Relaxed structures: amorphous SiO2/HfO2 with an oxide layer of 75% Mg and 25% U

Each slab has the added oxide between SiO2 below and HfO2 above. Learned potentials melted, quenched and relaxed it. DFT then relaxed only its middle, for up to 12 steps.

A slab (Hf24Mg6O108Si24U2), relaxed in r2SCAN:
164
Lattice="10.5 0 0 0 10.5 0 0 0 28" pbc="T T F"
O 3.771 7.743 5.034
O 9.585 5.311 5.138
O 9.933 0.17 5.313
O 9.465 2.635 5.261
O 1.26 6.575 5.312
O 5.697 9.625 5.315
O 1.648 9.165 5.412
O 7.476 1.032 5.675
Si 2.315 7.725 5.731
O 9.752 8.157 5.691
O 6.062 6.858 5.806
Si 5.131 8.196 5.822
Si 10.224 6.617 5.876
Si 9.016 1.282 6.029
O 4.958 1.707 6.012
Si 0.182 9.459 6.028
Si 6.038 0.501 6.138
Si 9.757 3.975 6.066
O 5.662 4.224 6.38
O 0.708 3.971 6.783
Si 4.71 3.021 6.95
O 3.136 3.356 6.978
Si 5.891 5.716 6.98
O 8.655 4.036 7.255
O 2.402 7.455 7.341
O 9.818 6.382 7.448
O 4.741 8.423 7.392
O 9.345 1.273 7.65
O 0.458 9.829 7.604
O 6.136 0.165 7.698
Si 1.774 3.389 7.848
O 4.539 5.926 7.871
O 7.151 5.95 7.969
Si 8.667 5.42 8.089
Si 3.788 7.325 8.148
O 1.317 1.88 8.279
Si 0.189 0.711 8.438
O 5.104 2.772 8.494
O 1.814 4.239 9.23
Si 6.551 10.309 9.22
O 7.988 9.495 9.301
O 3.007 0.006 9.514
O 8.902 5.494 9.716
O 3.539 7.715 9.675
Si 6.013 2.652 9.841
O 10.306 0.356 9.942
O 6.823 1.262 9.888
O 7.062 3.867 9.997
O 5.388 9.521 10.044
Si 3.76 9.279 10.168
Si 9.266 9.598 10.311
O 10.292 8.337 10.418
Si 1.738 4.014 10.837
Si 7.762 5.068 10.81
Mg 2.203 0.682 11.137
O 5.18 2.772 11.2
O 2.642 2.724 11.277
O 0.245 3.514 11.306
O 6.704 6.156 11.39
O 2.208 5.354 11.589
O 2.743 9.126 11.56
O 8.707 9.997 11.757
U 1.136 7.55 11.876
Si 4 2.414 12.221
O 8.547 4.549 12.195
O 10.231 6.457 12.383
O 0.822 0.861 12.483
O 3.829 0.866 12.526
O 5.045 8.123 12.539
Si 9.85 3.617 12.635
Si 6.005 6.891 12.737
Mg 3.314 5.531 13.247
O 9.1 2.36 13.331
Mg 3.881 9.512 13.289
U 9.82 0.215 13.393
O 4.079 3.488 13.416
O 0.256 8.784 13.381
O 2.294 7.275 13.467
O 5.229 5.743 13.629
O 7.325 7.299 13.619
O 0.181 4.291 13.897
Mg 8.548 5.773 13.858
O 8.175 10.286 14.331
Mg 7.907 2.516 14.933
Hf 5.391 4.014 14.942
O 7.387 4.41 14.904
O 2.704 9.786 14.889
O 1.957 2.587 14.984
Mg 1.357 8.322 14.988
Si 1.361 4.065 15.07
O 2.531 5.212 15.063
O 5.997 2.11 15.152
O 9.336 6.868 15.226
Hf 7.631 8.495 15.237
O 0.092 0.383 15.316
O 5.995 9.524 15.636
Hf 2.178 0.816 16.003
O 0.646 4.531 16.493
Hf 5.974 0.689 16.71
O 4.33 3.984 16.654
O 1.112 7.193 16.704
O 8.848 9.237 16.675
O 8.051 1.775 16.821
Hf 9.802 6.098 16.926
O 7.409 7.103 16.888
O 4.016 1.204 16.986
O 4.753 6.524 16.978
O 0.697 1.951 17.099
Hf 2.872 5.909 17.173
Hf 9.776 0.503 17.367
O 1.301 9.978 17.384
Si 6.19 6.311 17.693
O 6.631 4.778 17.966
O 9.393 4.448 18.185
O 6.725 10.125 18.224
Hf 4.075 2.881 18.345
Hf 7.818 3.174 18.447
O 2.515 4.433 18.424
Hf 0.738 3.302 18.468
Hf 0.876 8.426 18.512
Hf 7.889 8.647 18.516
O 5.986 2.166 18.701
O 9.689 7.17 18.676
O 2.443 7.141 18.839
O 9.661 9.74 18.942
O 2.434 1.983 18.989
O 9.523 1.981 18.964
O 6.293 7.224 19.014
O 0.811 3.133 20.58
O 4.317 3.132 20.574
O 7.815 3.133 20.577
O 0.816 8.384 20.59
O 4.318 8.385 20.59
O 7.82 8.387 20.591
O 0.815 0.606 20.777
O 4.316 0.605 20.777
O 7.816 0.606 20.784
O 0.817 5.858 20.778
O 4.317 5.858 20.773
O 7.816 5.861 20.779
Hf 2.566 1.722 21.06
Hf 6.066 1.721 21.062
Hf 9.565 1.724 21.066
Hf 2.567 6.975 21.071
Hf 6.067 6.976 21.07
Hf 9.567 6.976 21.072
Hf 0.816 4.386 22.164
Hf 4.316 4.385 22.159
Hf 7.814 4.385 22.162
Hf 0.816 9.64 22.173
Hf 4.315 9.639 22.174
Hf 7.816 9.638 22.177
O 2.567 3.094 22.529
O 6.065 3.091 22.531
O 9.562 3.093 22.537
O 2.566 8.346 22.544
O 6.067 8.343 22.546
O 9.569 8.345 22.547
O 2.566 0.289 22.595
O 6.063 0.286 22.598
O 9.567 0.288 22.599
O 2.568 5.534 22.592
O 6.064 5.532 22.591
O 9.566 5.534 22.592

A slab (Hf24Mg6O108Si24U2), relaxed in r2SCAN:
164
Lattice="10.5 0 0 0 10.5 0 0 0 29" pbc="T T F"
O 0.125 0.099 5.321
O 0.422 7.996 5.378
O 2.744 9.601 5.527
O 8.546 9.056 5.624
O 8.246 1.367 5.745
Si 1.164 9.407 5.786
O 7.656 3.997 5.929
O 8.871 6.288 5.888
Si 9.131 0.048 6.027
Si 9.46 7.758 6.108
O 4.395 0.877 6.477
O 6.388 6.367 6.464
O 4.925 8.612 6.542
Si 7.792 2.586 6.735
Si 7.702 5.45 6.664
Si 3.871 9.848 6.712
O 3.899 6.18 7.185
Si 5.206 7.167 7.225
O 3.931 3.467 7.289
O 6.352 2.299 7.388
O 1.158 9.436 7.398
Si 4.771 2.083 7.52
O 9.624 7.905 7.744
O 9.299 10.493 7.657
O 8.867 2.793 7.946
Si 3.706 4.853 8.12
Si 10.282 9.322 8.204
O 7.91 5.144 8.269
O 3.472 9.816 8.3
O 2.251 5.004 8.819
O 5.641 7.363 8.79
O 4.45 1.598 9.034
Si 8.786 3.986 9.057
O 10.284 4.513 9.235
O 4.759 4.851 9.383
Si 3.939 0.135 9.603
O 10.346 9.473 9.768
Si 1.219 4.445 9.924
Si 5.708 8.076 10.23
O 1.648 2.929 10.344
O 4.912 9.536 10.366
O 8.243 3.546 10.491
O 2.779 0.542 10.646
O 7.241 8.425 10.637
Si 4.93 5.242 10.961
O 1.168 5.373 11.245
O 5.154 6.859 11.169
Si 1.815 1.664 11.323
Si 10.481 9.901 11.29
O 0.324 0.987 11.491
O 6.098 4.363 11.616
O 3.626 4.794 11.807
O 1.117 8.941 11.826
Si 7.577 3.813 11.955
O 9.007 9.944 12.021
Si 7.819 8.771 12.119
Si 2.284 5.475 12.427
O 2.624 7.01 12.731
O 8.643 7.522 12.718
O 2.283 1.99 12.818
O 7.689 2.487 12.849
O 8.308 4.972 12.815
Si 1.959 8.424 13.119
O 6.671 9.33 13.065
Mg 9.165 1.216 13.335
Mg 4.894 10.292 13.444
O 3.053 9.526 13.571
O 4.896 1.895 13.739
O 1.85 4.615 13.71
Si 8.423 6.274 13.762
O 0.885 8.303 14.29
U 3.24 2.827 14.505
O 0.16 0.634 14.643
Mg 6.712 2.462 14.731
O 9.717 6.058 14.727
O 7.216 6.753 14.722
O 4.336 4.181 14.978
Mg 7.056 8.818 15.035
Mg 1.838 10.16 15.138
O 8.326 1.376 15.207
O 5.623 10.15 15.225
Mg 0.662 4.756 15.254
O 8.974 9.364 15.699
Si 9.521 0.448 15.829
O 3.387 0.916 15.793
O 1.592 3.091 15.998
O 6.92 4.336 15.967
Hf 10.357 7.71 15.974
Si 4.926 0.574 16.312
O 1.249 6.2 16.408
O 5.767 1.973 16.499
O 1.165 9.075 16.654
O 6.493 8.081 16.763
U 6.573 5.961 16.948
O 4.675 5.905 17.029
O 10.139 0.85 17.303
O 9.061 7.34 17.603
O 5.003 10.324 17.754
O 8.683 3.652 17.852
O 3.256 3.828 17.995
Hf 2.335 5.803 18.008
Hf 1.683 2.468 18.068
Hf 7.036 2.552 18.088
O 3.28 7.695 18.095
O 7.699 0.512 18.168
O 2.496 0.563 18.335
Hf 6.804 9.184 18.44
Hf 1.805 9.092 18.509
O 6.129 4.339 18.619
O 0.889 4.386 18.629
O 1.018 7.107 19.038
O 6.277 7.117 18.986
Hf 9.423 0.579 19.333
O 5.526 2.027 19.426
O 0.279 2.095 19.492
Hf 9.636 3.907 19.541
Hf 9.619 7.505 19.525
O 0.147 9.462 19.509
Hf 4.185 0.511 19.588
Hf 4.453 3.813 19.602
Hf 4.496 7.585 19.683
O 3.496 5.714 19.949
O 8.262 9.128 19.938
O 5.532 9.393 19.935
O 8.266 2.295 20.025
O 8.789 5.724 20.047
O 3.069 2.296 20.081
O 3.083 9.22 20.14
O 4.301 0.488 21.719
O 9.553 0.489 21.731
O 4.301 3.995 21.724
O 9.552 3.992 21.732
O 4.3 7.488 21.721
O 9.553 7.486 21.731
O 1.774 0.488 21.917
O 7.026 0.489 21.921
O 1.771 3.992 21.911
O 7.027 3.99 21.921
O 1.771 7.486 21.917
O 7.025 7.49 21.924
Hf 2.89 2.241 22.199
Hf 8.143 2.239 22.212
Hf 2.891 5.739 22.204
Hf 8.143 5.741 22.215
Hf 2.889 9.237 22.201
Hf 8.141 9.24 22.213
Hf 0.308 0.488 23.312
Hf 5.551 0.488 23.305
Hf 0.309 3.988 23.313
Hf 5.555 3.99 23.309
Hf 0.306 7.487 23.315
Hf 5.551 7.489 23.309
O 1.456 2.241 23.728
O 4.258 2.24 23.673
O 6.699 2.239 23.733
O 9.513 2.239 23.686
O 1.455 5.734 23.735
O 4.257 5.748 23.682
O 6.699 5.738 23.737
O 9.51 5.745 23.692
O 1.456 9.236 23.734
O 4.258 9.241 23.674
O 6.7 9.24 23.737
O 9.514 9.241 23.684

A slab (Hf24Mg6O108Si24U2), relaxed in r2SCAN:
164
Lattice="10.5 0 0 0 10.5 0 0 0 28" pbc="T T F"
O 7.008 1.477 5.056
O 7.602 4.289 5.09
O 7.91 9.407 5.142
O 3.692 1.853 5.257
O 8.846 6.849 5.315
O 3.615 4.779 5.357
O 2.352 7.379 5.432
O 5.194 10.15 5.461
O 0.074 8.82 5.665
Si 6.789 10.482 5.701
Si 7.038 2.917 5.826
O 2.514 9.981 5.759
Si 9.007 8.393 5.868
Si 3.836 0.393 6.011
Si 3.943 3.288 6.011
Si 7.943 5.652 5.962
Si 2.973 6.073 6.18
Si 1.629 8.667 6.153
O 6.534 6.389 6.274
O 5.534 3.272 6.367
O 1.665 5.462 6.931
O 8.116 2.613 6.992
O 2.869 3.189 7.241
O 4.109 6.675 7.186
O 8.678 5.124 7.326
O 6.96 10.434 7.322
O 0.127 3.354 7.545
O 8.649 8.45 7.466
O 3.984 0.674 7.616
Si 5.672 6.67 7.605
Si 1.584 4.051 7.709
Si 9.042 3.619 7.84
O 1.655 8.47 7.779
Si 7.398 9.168 8.242
O 1.39 0.547 8.337
O 6.181 8.06 8.301
O 5.913 5.393 8.573
Si 2.963 0.725 8.857
Si 1.411 9.52 8.973
O 1.946 4.33 9.262
O 8.971 3.382 9.468
O 2.862 9.806 9.716
O 3.244 1.999 9.771
O 7.564 9.468 9.812
O 0.137 9.16 9.885
Si 5.967 5.66 10.214
Si 2.246 3.144 10.322
O 0.797 2.501 10.607
O 6.898 6.943 10.616
Si 9.903 3.346 10.825
O 4.467 5.877 10.848
O 6.57 4.35 10.944
Si 7.274 8.457 11.064
O 10.26 4.844 11.305
Si 10.372 8.73 11.414
O 3.005 3.753 11.585
O 0.717 7.462 11.823
O 8.771 8.447 11.774
O 9.308 2.542 12.122
Si 3.748 5.095 12.09
O 6.165 9.018 12.098
Si 6.462 3.955 12.517
O 0.236 9.9 12.452
O 6.458 2.377 12.746
Hf 0.521 5.801 12.872
O 2.602 5.842 12.941
O 4.997 4.589 13.057
O 7.569 4.775 13.379
Si 9.979 2.562 13.624
Si 5.691 8.66 13.648
O 8.024 0.026 13.657
O 4.328 7.845 13.719
O 0.3 3.948 13.845
O 9.376 6.721 13.866
Mg 8.809 8.744 13.894
Si 0.76 10.27 13.945
O 0.594 1.392 13.952
O 7.02 7.795 14.166
O 2.253 9.802 14.365
U 6.979 1.285 14.543
O 5.531 9.96 14.64
O 8.773 2.453 14.689
O 3.129 2.916 14.874
U 7.968 6.008 15.046
O 1.106 6.236 14.958
Hf 2.78 7.521 14.979
O 10.262 9.518 14.996
Mg 4.602 4.106 15.052
Mg 1.871 4.298 15.057
Mg 2.929 1.077 15.266
O 5.936 2.633 15.396
O 3.681 5.87 15.538
O 6.313 5.268 15.665
O 9.002 4.791 16.527
O 9.041 7.411 16.544
O 6.937 0.504 16.597
O 1.546 0.801 16.723
O 3.893 8.104 16.703
O 4.206 0.783 16.84
O 6.443 7.832 16.847
O 1.321 7.939 16.791
O 1.165 4.237 16.89
O 9.524 0.899 17.038
Hf 0.265 6.101 17.065
Hf 5.097 6.239 17.116
Hf 5.47 9.634 17.134
Hf 0.235 9.77 17.09
O 4.397 4.253 17.21
Mg 5.277 2.481 17.33
Mg 0.288 2.423 17.353
O 7.005 2.667 18.18
Hf 8.069 0.892 18.34
O 6.873 5.889 18.337
Hf 7.953 7.772 18.338
Hf 2.839 0.861 18.421
Hf 2.746 4.195 18.423
Hf 8.149 4.299 18.412
O 1.705 6.094 18.511
Hf 2.684 7.946 18.454
O 6.896 9.602 18.621
O 1.707 2.519 18.696
O 9.43 9.357 18.662
O 1.611 9.663 18.675
O 9.475 6.101 18.799
O 4.203 9.55 18.825
O 4.166 2.469 18.938
O 9.44 2.705 18.862
O 4.167 6.336 18.852
O 3.03 0.845 20.508
O 8.279 0.827 20.507
O 3.03 4.338 20.501
O 8.28 4.328 20.502
O 3.029 7.847 20.504
O 8.279 7.831 20.505
O 0.309 0.838 20.703
O 5.559 0.836 20.7
O 0.309 4.335 20.703
O 5.559 4.335 20.697
O 0.307 7.84 20.704
O 5.559 7.839 20.699
Hf 4.444 2.586 20.986
Hf 9.695 2.585 20.988
Hf 4.447 6.087 20.983
Hf 9.697 6.084 20.988
Hf 4.442 9.588 20.99
Hf 9.693 9.587 20.991
Hf 1.779 0.84 22.094
Hf 7.028 0.831 22.091
Hf 1.784 4.338 22.089
Hf 7.032 4.33 22.087
Hf 1.781 7.841 22.091
Hf 7.03 7.831 22.09
O 0.634 2.59 22.519
O 3.077 2.594 22.463
O 5.883 2.584 22.514
O 8.324 2.579 22.46
O 0.639 6.09 22.514
O 3.08 6.09 22.455
O 5.886 6.084 22.511
O 8.329 6.075 22.46
O 0.632 9.592 22.52
O 3.075 9.592 22.465
O 5.882 9.583 22.518
O 8.324 9.576 22.465

A slab (Hf24Mg6O108Si24U2), relaxed in r2SCAN:
164
Lattice="10.5 0 0 0 10.5 0 0 0 29" pbc="T T F"
O 0.666 5.363 5.336
O 9.705 2.914 5.418
O 2.442 7.147 5.706
O 10.183 0.298 5.845
O 4.953 0.424 5.777
O 7.594 1.298 5.856
O 0.193 8.203 5.942
O 2.316 9.972 5.943
Si 9.18 1.547 6.195
Si 10.303 4.247 6.152
O 4.221 5.457 6.184
Si 0.956 6.766 6.159
O 5.508 2.968 6.312
O 6.653 5.391 6.45
O 4.506 8.368 6.405
Si 0.749 9.684 6.408
Si 6.073 1.426 6.459
Si 3.874 9.891 6.479
O 9.153 5.271 6.61
Si 3.725 6.947 6.642
Si 5.353 4.503 6.829
O 0.578 3.699 7.473
Si 7.882 5.614 7.455
O 9.308 1.839 7.793
O 0.909 6.389 7.759
O 6.154 0.969 8.024
O 0.769 9.697 8.041
O 3.804 10.355 8.044
O 7.91 7.113 8.105
O 3.369 6.848 8.238
O 5.13 4.514 8.45
Si 10.492 2.656 8.568
O 7.689 4.542 8.676
O 1.204 1.643 8.946
Si 2.011 6.292 8.944
Si 4.909 0.551 8.993
Si 0.74 0.102 9.373
O 4.281 2.005 9.474
Si 6.303 4.824 9.536
Si 7.776 7.358 9.729
O 2.135 4.978 9.842
O 9.701 0.027 9.898
O 9.796 3.249 9.879
O 1.816 7.453 10.046
O 7.572 8.942 9.976
O 6.514 6.339 10.128
O 5.209 10.159 10.239
O 1.641 9.977 10.554
O 5.869 3.792 10.743
O 9.053 6.968 10.693
Si 4.472 2.791 10.832
Si 8.473 10.037 10.809
Si 1.852 8.512 11.233
O 3.106 3.373 11.423
Si 10.024 3.22 11.463
Si 2.137 4.704 11.472
O 7.771 0.755 11.56
O 0.531 4.467 11.79
O 0.216 1.849 11.98
O 5.083 1.876 12.008
Mg 5.037 9.543 11.971
Mg 7.134 2.521 12.062
Si 9.576 7.594 12.14
O 8.982 9.142 12.12
O 0.66 7.937 12.185
O 3.161 8.695 12.199
O 8.741 3.601 12.356
O 2.604 5.482 12.763
O 6.569 9.259 13.283
O 9.155 6.624 13.364
Si 0.491 1.671 13.607
O 4.441 0.122 13.68
Si 4.987 1.69 13.664
Mg 9.922 4.707 13.71
O 1.593 0.491 13.772
O 6.608 1.759 13.863
U 7.91 10.409 14.037
O 0.847 3.159 14.16
Mg 2.748 4.009 14.163
O 9.57 1.139 14.257
O 4.1 2.716 14.407
U 2.879 9.4 14.366
O 8.96 8.862 14.835
O 1.463 8.284 14.927
O 6.612 6.084 15.003
O 4.249 7.756 15.017
Mg 1.422 6.457 15.504
Hf 8.359 7.072 15.474
O 10.03 5.608 15.611
O 2.843 5.163 15.694
Si 5.503 7.054 15.761
O 7.196 0.237 15.908
O 3.102 10.394 16.068
O 6.638 8.158 16.174
O 5.118 6.184 17.164
O 8.223 6.093 17.41
O 1.304 6.324 17.463
O 8.416 3.596 17.625
O 1.34 3.738 17.625
Hf 3.087 4.916 17.591
O 8.617 8.622 17.557
Hf 6.699 9.781 17.579
O 4.845 3.687 17.667
Hf 10.122 4.987 17.66
O 4.792 8.723 17.725
Hf 6.657 4.729 17.913
O 1.397 9.153 17.902
Hf 3.266 10.011 18.02
O 5.208 0.67 18.184
Mg 9.973 9.947 18.152
O 7.956 0.504 18.61
O 10.396 1.276 18.621
O 2.89 1.192 19.028
Hf 8.58 2.238 19.136
O 3.198 6.31 19.088
Hf 8.398 7.425 19.149
Hf 1.351 7.561 19.115
Hf 4.727 2.314 19.153
Hf 1.338 2.481 19.203
O 10.088 6.244 19.229
Hf 4.913 7.377 19.184
O 6.576 6.061 19.374
O 6.636 3.271 19.523
O 3.131 3.62 19.635
O 6.669 8.671 19.561
O 10.133 3.613 19.673
O 10.081 8.722 19.716
O 3.188 8.753 19.706
O 1.382 2.338 21.307
O 4.884 2.335 21.303
O 8.383 2.339 21.302
O 1.39 7.588 21.289
O 4.884 7.587 21.3
O 8.384 7.589 21.293
O 1.39 4.863 21.492
O 4.887 4.863 21.492
O 8.387 4.866 21.49
O 1.388 10.118 21.486
O 4.889 10.114 21.499
O 8.386 10.116 21.493
Hf 3.138 3.747 21.786
Hf 6.637 3.749 21.781
Hf 10.136 3.751 21.787
Hf 3.136 9 21.778
Hf 6.638 9.001 21.783
Hf 10.137 9.004 21.772
Hf 1.386 1.083 22.887
Hf 4.888 1.086 22.888
Hf 8.387 1.087 22.886
Hf 1.39 6.34 22.875
Hf 4.888 6.334 22.883
Hf 8.388 6.339 22.878
O 10.138 7.634 23.243
O 3.137 2.38 23.262
O 6.635 2.38 23.257
O 10.13 2.383 23.264
O 3.139 5.189 23.308
O 6.638 5.188 23.306
O 10.139 5.194 23.306
O 3.132 7.632 23.253
O 6.64 7.629 23.255
O 3.133 10.437 23.307
O 6.64 10.438 23.314
O 10.139 10.439 23.303

A slab (Hf24Mg6O108Si24U2), relaxed in r2SCAN:
164
Lattice="10.5 0 0 0 10.5 0 0 0 29" pbc="T T F"
O 9.567 7.525 5.226
O 6.724 8.22 5.205
O 1.742 6.793 5.682
O 4.538 7.1 5.726
Si 8.147 7.855 5.995
Si 5.357 8.448 6.144
Si 0.199 6.823 6.205
O 7.968 3.675 6.375
O 10.166 5.298 6.454
Si 3.17 6.574 6.455
O 4.016 9.436 6.486
O 6.979 1.038 6.667
O 5.403 3.307 6.655
O 3.407 5.007 6.706
O 7.877 6.436 6.839
O 8.493 9.266 6.777
Si 6.842 2.643 7.003
Si 8.683 5.002 7.061
O 6.141 8.973 7.5
Si 7.304 10.127 7.488
Si 4.506 4.257 7.622
O 0.11 7.643 7.607
O 3.148 7.397 7.859
Si 3.329 9.028 7.934
O 1.824 9.548 8.184
O 5.345 5.358 8.535
O 6.963 2.756 8.613
O 3.683 3.305 8.633
O 8.854 4.557 8.634
Si 0.592 8.653 8.771
O 7.638 0.006 9.015
O 4.172 9.455 9.25
O 9.391 1.949 9.26
O 10.077 9.801 9.254
Si 8.316 3.222 9.462
Si 9.028 0.432 9.686
O 1.924 5.057 10.006
O 1.035 7.686 9.975
Si 3.167 3.937 10.106
Si 5.548 5.722 10.089
O 5.006 7.206 10.344
O 7.131 5.802 10.46
Si 4.765 8.769 10.595
Si 1.107 6.275 10.748
O 4.491 4.667 10.799
O 2.603 2.719 11.013
O 8.148 3.349 11.024
O 8.339 8.053 11.092
O 6.108 9.497 11.131
O 10.017 5.91 11.159
O 8.544 0.248 11.261
Si 8.365 6.436 11.35
Si 7.628 9.398 11.682
O 3.644 8.787 11.771
O 1.998 6.622 12.066
Si 1.776 2.357 12.372
O 0.278 2.937 12.44
Mg 8.854 2.318 12.498
O 1.783 0.718 12.591
Si 2.987 7.711 12.777
O 8.156 6.02 12.856
Mg 9.843 4.804 13.13
O 10.156 9.661 13.198
O 7.62 9.438 13.301
O 2.703 2.986 13.608
Si 1.163 10.085 13.56
O 1.938 8.64 13.671
O 3.927 6.978 13.841
O 8.388 3.723 14.013
O 8.789 1.203 14.157
O 1.062 4.99 14.156
Si 8.873 10.095 14.15
Mg 7.167 5.291 14.379
O 9.908 6.873 14.598
Si 1.969 3.805 14.8
O 1.114 0.076 15.088
O 4.771 9.477 15.188
O 6.658 6.978 15.295
U 1.061 6.852 15.459
Hf 7.876 2.542 15.599
O 1.071 2.673 15.577
Hf 4.827 7.673 15.605
O 8.969 9.539 15.637
O 6.287 1.596 15.717
Mg 8.383 7.67 15.841
Mg 4.663 0.714 15.938
O 2.831 4.586 15.926
O 6.741 4.244 16.049
Si 1.393 1.207 16.19
O 2.693 7.43 16.24
O 10.247 4.957 16.383
O 2.854 0.956 16.778
O 10.479 7.852 16.821
O 0.306 1.033 17.413
O 8.635 2.93 17.535
O 4.818 5.845 17.669
O 8.003 8.265 17.72
O 5 8.372 17.677
Hf 9.844 9.576 17.782
O 8.164 0.325 17.937
O 5.005 0.422 17.959
Hf 6.385 4.518 17.984
Hf 3.068 4.728 17.957
O 8.225 5.569 17.994
O 1.358 5.995 18.041
U 10.126 4.426 18.171
Mg 3.24 9.82 18.182
O 4.494 3.348 18.263
Hf 6.534 9.599 18.323
O 1.658 3.29 18.429
O 1.316 9.423 18.425
Hf 1.168 1.524 19.327
Hf 8.318 1.758 19.337
O 6.686 2.969 19.326
Hf 4.943 1.778 19.395
Hf 8.206 7.048 19.406
Hf 4.782 7.11 19.381
Hf 1.308 7.55 19.42
O 9.864 8.278 19.462
O 3.17 8.305 19.604
O 10.001 3.02 19.672
O 9.99 0.465 19.841
O 3.036 0.836 19.772
O 3.205 5.67 19.825
O 6.443 5.725 19.804
O 6.512 8.285 19.815
O 6.58 0.502 19.916
O 9.976 5.751 19.864
O 1.278 1.673 21.512
O 4.789 1.674 21.509
O 8.283 1.68 21.509
O 1.286 6.923 21.505
O 4.781 6.925 21.507
O 8.282 6.928 21.504
O 1.284 4.393 21.701
O 4.782 4.396 21.697
O 8.283 4.401 21.704
O 1.281 9.646 21.702
O 4.782 9.647 21.706
O 8.281 9.651 21.701
Hf 3.032 0.26 21.992
Hf 6.532 0.266 21.994
Hf 10.031 0.265 21.993
Hf 3.033 5.511 21.988
Hf 6.532 5.514 21.987
Hf 10.034 5.512 21.987
Hf 1.282 2.926 23.095
Hf 4.783 2.928 23.091
Hf 8.282 2.928 23.096
Hf 1.281 8.173 23.09
Hf 4.781 8.175 23.093
Hf 8.281 8.178 23.089
O 3.034 1.631 23.462
O 6.536 1.633 23.47
O 10.029 1.632 23.47
O 3.033 4.073 23.518
O 6.53 4.076 23.516
O 10.033 4.075 23.519
O 3.032 6.879 23.462
O 6.531 6.882 23.462
O 10.034 6.881 23.459
O 3.029 9.322 23.521
O 6.532 9.324 23.519
O 10.03 9.323 23.517

A slab (Hf24Mg6O108Si24U2), relaxed in r2SCAN:
164
Lattice="10.5 0 0 0 10.5 0 0 0 29" pbc="T T F"
O 8.241 4.316 5.388
O 5.349 4.508 5.52
O 0.232 5.026 5.507
O 10.277 2.437 5.909
O 2.716 5.594 5.921
O 0.695 7.567 5.977
Si 9.689 3.949 6.093
Si 6.854 4.629 6.202
O 0.072 10.287 6.155
O 8.18 1.117 6.349
Si 1.188 6.043 6.324
O 2.595 9.152 6.336
Si 3.985 4.705 6.446
O 5.634 1.477 6.569
Si 0.996 9.025 6.644
Si 9.772 1.103 6.707
O 3.477 3.138 6.684
O 6.851 6.189 6.712
O 5.046 8.304 7.149
Si 7.044 1.832 7.264
Si 4.295 1.884 7.381
O 6.988 3.467 7.354
Si 3.743 9.258 7.485
O 3.729 0.395 7.699
O 9.613 4.097 7.72
O 4.532 5.652 7.696
Si 5.669 6.847 7.651
O 0.929 5.877 7.935
O 0.747 9.041 8.254
O 9.845 1.242 8.359
O 7.288 1.22 8.76
O 4.702 2.615 8.766
Si 10.188 5.199 8.759
O 3.22 8.6 8.878
O 8.946 6.193 9.043
O 6.398 7.083 9.076
Si 8.716 1.429 9.529
Si 1.726 8.818 9.557
Si 7.816 7.018 9.854
O 2.759 3.601 10.042
O 0.252 4.366 9.996
O 8.371 8.499 10.099
Si 4.264 3.108 10.184
O 1.382 7.437 10.337
O 8.74 2.763 10.449
O 1.711 10.166 10.524
O 8.854 0.33 10.685
Si 1.427 3.79 10.934
O 5.237 4.169 10.964
Si 7.908 9.634 11.18
O 4.615 1.905 11.301
O 6.305 9.674 11.264
O 7.508 6.473 11.387
O 1.16 2.251 11.493
Si 1.124 6.669 11.768
Si 1.568 0.654 11.85
O 1.663 5.097 11.898
O 10.02 6.661 11.965
Si 8.506 2.886 12.077
Mg 4.629 10.405 12.096
Si 5.479 3.075 12.173
O 6.947 2.515 12.326
O 8.874 4.408 12.411
Si 8.668 5.994 12.509
Mg 6.561 8.022 12.737
O 2.874 0.615 12.778
O 8.286 9.313 12.757
O 1.742 7.623 12.875
O 0.462 10.465 12.875
O 9.283 1.904 13.081
O 4.748 8.921 13.311
O 4.738 3.431 13.502
O 5.555 6.62 13.742
O 8.129 6.584 13.889
U 9.453 0.126 14.241
Si 4.615 7.781 14.435
Mg 2.282 0.822 14.752
O 7.37 4.008 14.803
O 0.759 5.722 14.941
O 3.303 6.988 14.93
O 2.743 2.799 14.987
U 1.348 7.598 14.984
Si 4.321 3.225 15.073
O 2.081 9.367 15.132
O 7.97 0.759 15.193
Hf 6.698 5.695 15.165
Mg 1.324 3.947 15.525
O 9.959 8.857 15.491
O 0.294 1.197 15.593
O 5.119 1.953 15.703
O 4.777 4.67 15.72
O 5.395 8.288 15.765
Mg 7.145 2.506 15.914
O 6.61 6.117 17.143
O 1.264 7.335 17.112
O 8.619 3.022 17.3
O 0.718 3.532 17.32
O 3.597 10.403 17.468
O 6.191 10.472 17.505
Hf 10.089 1.727 17.559
O 3.563 3.334 17.635
O 6.129 3.27 17.598
O 9.123 6.772 17.571
Hf 4.939 8.766 17.633
O 9.146 10.356 17.605
O 3.962 6.86 17.706
Hf 10.059 8.504 17.703
Hf 4.943 1.59 17.887
Hf 4.93 4.999 17.874
Mg 10.108 5.089 17.928
O 1.184 1.501 18.797
O 6.465 8.412 18.898
Hf 2.158 3.485 18.999
O 1.198 5.316 19.048
Hf 7.595 6.666 18.968
Hf 2.38 6.943 18.959
O 1.107 8.833 19.004
Hf 7.595 10.331 19.01
Hf 7.534 3.297 19.085
Hf 2.401 10.387 19.111
O 6.406 1.546 19.379
O 6.326 5.074 19.393
O 3.665 1.565 19.529
O 8.968 1.63 19.459
O 8.88 4.957 19.464
O 3.611 5.074 19.506
O 8.899 8.56 19.461
O 3.68 8.685 19.473
O 2.509 3.341 21.147
O 7.759 3.334 21.147
O 2.508 6.836 21.146
O 7.758 6.838 21.146
O 2.507 10.334 21.145
O 7.757 10.337 21.148
O 5.037 3.336 21.345
O 10.289 3.335 21.343
O 5.037 6.837 21.342
O 10.287 6.831 21.343
O 5.038 10.337 21.343
O 10.284 10.334 21.343
Hf 3.925 1.585 21.628
Hf 9.174 1.586 21.629
Hf 3.923 5.087 21.63
Hf 9.173 5.083 21.63
Hf 3.923 8.587 21.629
Hf 9.172 8.583 21.629
Hf 1.261 3.335 22.733
Hf 6.511 3.335 22.734
Hf 1.26 6.833 22.733
Hf 6.509 6.836 22.732
Hf 1.26 10.334 22.73
Hf 6.511 10.336 22.734
O 2.557 1.587 23.098
O 7.808 1.589 23.105
O 2.557 5.088 23.105
O 7.805 5.086 23.102
O 2.558 8.585 23.104
O 7.808 8.586 23.105
O 0.116 1.585 23.156
O 5.365 1.585 23.159
O 0.114 5.083 23.159
O 5.364 5.087 23.157
O 0.116 8.584 23.153
O 5.366 8.588 23.156
